Relaxed crystal structures

Pd4CuGaAs (P4/mmm), relaxed in r2SCAN:
{"group": "P4/mmm", "cell": {"a": 3.978, "c": 6.655}, "sites": [["Pd", "4i", 0, 0.5, 0.2631], ["Cu", "1a", 0, 0, 0], ["Ga", "1c", 0.5, 0.5, 0], ["As", "1b", 0, 0, 0.5]]}

LuCoGa5 (P4/mmm), relaxed in PBEsol:
{"group": "P4/mmm", "cell": {"a": 4.121, "c": 6.643}, "sites": [["Lu", "1a", 0, 0, 0], ["Co", "1b", 0, 0, 0.5], ["Ga", "1c", 0.5, 0.5, 0], ["Ga", "4i", 0, 0.5, 0.3076]]}

ScRhGa5 (P4/mmm), relaxed in r2SCAN:
{"group": "P4/mmm", "cell": {"a": 4.212, "c": 6.626}, "sites": [["Sc", "1a", 0, 0, 0], ["Rh", "1b", 0, 0, 0.5], ["Ga", "1c", 0.5, 0.5, 0], ["Ga", "4i", 0, 0.5, 0.294]]}

LuFeGa5 (P4/mmm), relaxed in r2SCAN:
{"group": "P4/mmm", "cell": {"a": 4.18, "c": 6.733}, "sites": [["Lu", "1a", 0, 0, 0], ["Fe", "1b", 0, 0, 0.5], ["Ga", "1c", 0.5, 0.5, 0], ["Ga", "4i", 0, 0.5, 0.3067]]}

LuFeGa5 (P4/mmm), no spin, relaxed in r2SCAN:
{"group": "P4/mmm", "cell": {"a": 4.157, "c": 6.664}, "sites": [["Lu", "1a", 0, 0, 0], ["Fe", "1b", 0, 0, 0.5], ["Ga", "1c", 0.5, 0.5, 0], ["Ga", "4i", 0, 0.5, 0.3099]]}

LuCoGa4Al (P4/mmm), relaxed in r2SCAN:
{"group": "P4/mmm", "cell": {"a": 4.163, "c": 6.607}, "sites": [["Lu", "1a", 0, 0, 0], ["Co", "1b", 0, 0, 0.5], ["Al", "1c", 0.5, 0.5, 0], ["Ga", "4i", 0, 0.5, 0.3069]]}

ScFeGa4Al (P4/mmm), relaxed in r2SCAN:
{"group": "P4/mmm", "cell": {"a": 4.154, "c": 6.586}, "sites": [["Sc", "1a", 0, 0, 0], ["Fe", "1b", 0, 0, 0.5], ["Al", "1c", 0.5, 0.5, 0], ["Ga", "4i", 0, 0.5, 0.2997]]}

ScMnGa5 (P4/mmm), relaxed in r2SCAN:
{"group": "P4/mmm", "cell": {"a": 4.192, "c": 6.686}, "sites": [["Sc", "1a", 0, 0, 0], ["Mn", "1b", 0, 0, 0.5], ["Ga", "1c", 0.5, 0.5, 0], ["Ga", "4i", 0, 0.5, 0.2966]]}

ZrMnGa5 (P4/mmm), relaxed in r2SCAN:
{"group": "P4/mmm", "cell": {"a": 4.135, "c": 6.807}, "sites": [["Zr", "1a", 0, 0, 0], ["Mn", "1b", 0, 0, 0.5], ["Ga", "1c", 0.5, 0.5, 0], ["Ga", "4i", 0, 0.5, 0.3024]]}

LuCoZnGa4 (P4/mmm), relaxed in r2SCAN:
{"group": "P4/mmm", "cell": {"a": 4.149, "c": 6.579}, "sites": [["Lu", "1a", 0, 0, 0], ["Co", "1b", 0, 0, 0.5], ["Zn", "1c", 0.5, 0.5, 0], ["Ga", "4i", 0, 0.5, 0.3051]]}

LuCoZnGa4 (Pmm2), relaxed in r2SCAN:
{"group": "Pmm2", "cell": {"a": 4.106, "b": 4.153, "c": 6.679}, "sites": [["Lu", "1a", 0, 0, 0], ["Co", "1a", 0, 0, 0.5097], ["Ga", "1d", 0.5, 0.5, 0.011], ["Zn", "1b", 0, 0.5, 0.3064], ["Ga", "1b", 0, 0.5, 0.6873], ["Ga", "1c", 0.5, 0, 0.3136], ["Ga", "1c", 0.5, 0, 0.6956]]}

LuCoZnGa4 (Cmmm), relaxed in r2SCAN:
{"group": "Cmmm", "cell": {"a": 8.316, "b": 8.209, "c": 6.674}, "sites": [["Lu", "4g", 0.2555, 0, 0], ["Co", "4h", 0.257, 0, 0.5], ["Ga", "4i", 0, 0.243, 0], ["Zn", "4k", 0, 0, 0.3108], ["Ga", "4l", 0, 0.5, 0.3075], ["Ga", "8m", 0.25, 0.25, 0.3091]]}
